Relaxed structures: Fm-3m Al(100) on I4/mcm Ba3TiS5(001)

9 cells of Al(100) on 1 of Ba3TiS5(001), with [01-1] along [100]; the film is strained by −0.1% and −0.1% in the plane and +0.3% along its normal. The learned potential PET-MAD placed the film on the substrate, for up to three pairs of terminations. DFT then relaxed up to 6 Å on each side of the interface, with the rest of the substrate held and the rest of the film rigid, and the same atoms of each slab alone.

The interface (Al54Ba18S30Ti6), relaxed in r2SCAN+rVV10:
108
Lattice="8.4275 0 0 0 8.4275 0 0 0 48" pbc="T T F"
S 3.976 4.101 6.959
Ba 3.47 6.873 7.236
Ba 1.348 3.05 7.347
S 2.66 0.915 9.099
S 1.265 5.568 9.14
S 7.304 2.8 9.286
S 5.559 7.115 9.35
Ti 0.041 4.239 10.527
Ti 4.16 8.4 10.533
Ba 4.325 4.189 10.55
Ba 8.389 0.002 10.839
S 5.363 1.309 11.892
S 1.359 3.022 11.893
S 7.19 5.414 11.963
S 2.994 7.146 11.973
S 0 0 14.027
Ba 2.854 1.36 14.027
Ba 7.067 2.854 14.027
S 4.214 4.214 14.027
Ba 1.36 5.574 14.027
Ba 5.574 7.067 14.027
S 5.47 1.257 16.135
S 1.257 2.957 16.135
S 7.171 5.47 16.135
S 2.957 7.171 16.135
Ba 0 0 17.494
Ti 4.214 0 17.494
Ti 0 4.214 17.494
Ba 4.214 4.214 17.494
S 2.957 1.257 18.854
S 7.171 2.957 18.854
S 1.257 5.47 18.854
S 5.47 7.171 18.854
S 0 0 20.962
Ba 5.574 1.36 20.962
Ba 1.36 2.854 20.962
S 4.214 4.214 20.962
Ba 7.067 5.574 20.962
Ba 2.854 7.067 20.962
S 2.948 1.252 23.039
S 7.262 2.973 23.073
S 1.301 5.452 23.059
S 5.371 7.16 23.088
Ba 4.276 4.18 24.186
Ba 8.381 8.404 24.169
Ti 4.146 0.022 24.499
Ti 0.082 4.223 24.507
S 5.478 1.38 25.66
S 7.239 5.61 25.695
S 1.497 3.102 25.901
S 2.692 7.416 25.922
Ba 3.377 1.383 27.904
Ba 1.048 5.547 27.861
S 3.74 4.336 29.047
Al 5.267 4.33 30.834
Al 2.382 4.287 30.949
Al 5.252 1.496 31.049
Al 8.057 1.512 30.975
Al 8.039 4.325 30.98
Al 8.035 7.145 30.979
Al 2.406 7.186 30.999
Al 5.238 7.178 30.982
Al 2.393 1.49 31.165
Al 6.644 0.111 32.943
Al 6.643 2.926 32.932
Al 3.85 2.958 32.909
Al 1.018 5.741 32.939
Al 3.833 5.72 32.87
Al 6.637 5.738 32.924
Al 0.992 0.097 32.969
Al 3.842 0.1 32.979
Al 0.994 2.929 32.968
Al 2.436 4.334 34.843
Al 5.228 4.334 34.841
Al 2.42 1.522 34.85
Al 5.243 1.523 34.858
Al 8.036 1.525 34.86
Al 8.037 4.334 34.873
Al 2.422 7.128 34.855
Al 5.24 7.13 34.853
Al 8.036 7.124 34.861
Al 1.02 0.114 36.877
Al 3.829 0.114 36.877
Al 6.638 0.114 36.877
Al 1.02 2.924 36.877
Al 3.829 2.924 36.877
Al 6.638 2.924 36.877
Al 1.02 5.733 36.877
Al 3.829 5.733 36.877
Al 6.638 5.733 36.877
Al 2.422 1.518 38.893
Al 5.231 1.518 38.893
Al 8.041 1.518 38.893
Al 2.422 4.327 38.893
Al 5.231 4.327 38.893
Al 8.041 4.327 38.893
Al 2.422 7.136 38.893
Al 5.231 7.136 38.893
Al 8.041 7.136 38.893
Al 1.018 0.111 40.924
Al 3.827 0.111 40.924
Al 6.636 0.111 40.924
Al 1.018 2.92 40.924
Al 3.827 2.92 40.924
Al 6.636 2.92 40.924
Al 1.018 5.729 40.924
Al 3.827 5.729 40.924
Al 6.636 5.729 40.924

The strained slab of Fm-3m Al(100) alone (Al54), relaxed in r2SCAN+rVV10:
54
Lattice="8.4275 0 0 0 8.4275 0 0 0 24" pbc="T T F"
Al 2.436 1.519 7.123
Al 5.245 1.519 7.123
Al 8.054 1.519 7.123
Al 2.436 4.328 7.123
Al 5.245 4.328 7.123
Al 8.054 4.328 7.123
Al 2.436 7.137 7.123
Al 5.245 7.137 7.123
Al 8.054 7.137 7.123
Al 1.032 0.114 9.071
Al 3.841 0.114 9.071
Al 6.65 0.114 9.071
Al 1.032 2.924 9.071
Al 3.841 2.924 9.071
Al 6.65 2.924 9.071
Al 1.032 5.733 9.071
Al 3.841 5.733 9.071
Al 6.65 5.733 9.071
Al 2.436 1.519 10.981
Al 5.245 1.519 10.981
Al 8.055 1.519 10.981
Al 2.436 4.328 10.981
Al 5.245 4.328 10.981
Al 8.055 4.328 10.981
Al 2.436 7.137 10.981
Al 5.245 7.137 10.981
Al 8.055 7.137 10.981
Al 1.032 0.115 13.011
Al 3.841 0.115 13.011
Al 6.65 0.115 13.011
Al 1.032 2.924 13.011
Al 3.841 2.924 13.011
Al 6.65 2.924 13.011
Al 1.032 5.733 13.011
Al 3.841 5.733 13.011
Al 6.65 5.733 13.011
Al 2.434 1.518 15.027
Al 5.243 1.518 15.027
Al 8.053 1.518 15.027
Al 2.434 4.327 15.027
Al 5.243 4.327 15.027
Al 8.053 4.327 15.027
Al 2.434 7.136 15.027
Al 5.243 7.136 15.027
Al 8.053 7.136 15.027
Al 1.03 0.112 17.058
Al 3.839 0.112 17.058
Al 6.648 0.112 17.058
Al 1.03 2.921 17.058
Al 3.839 2.921 17.058
Al 6.648 2.921 17.058
Al 1.03 5.73 17.058
Al 3.839 5.73 17.058
Al 6.648 5.73 17.058
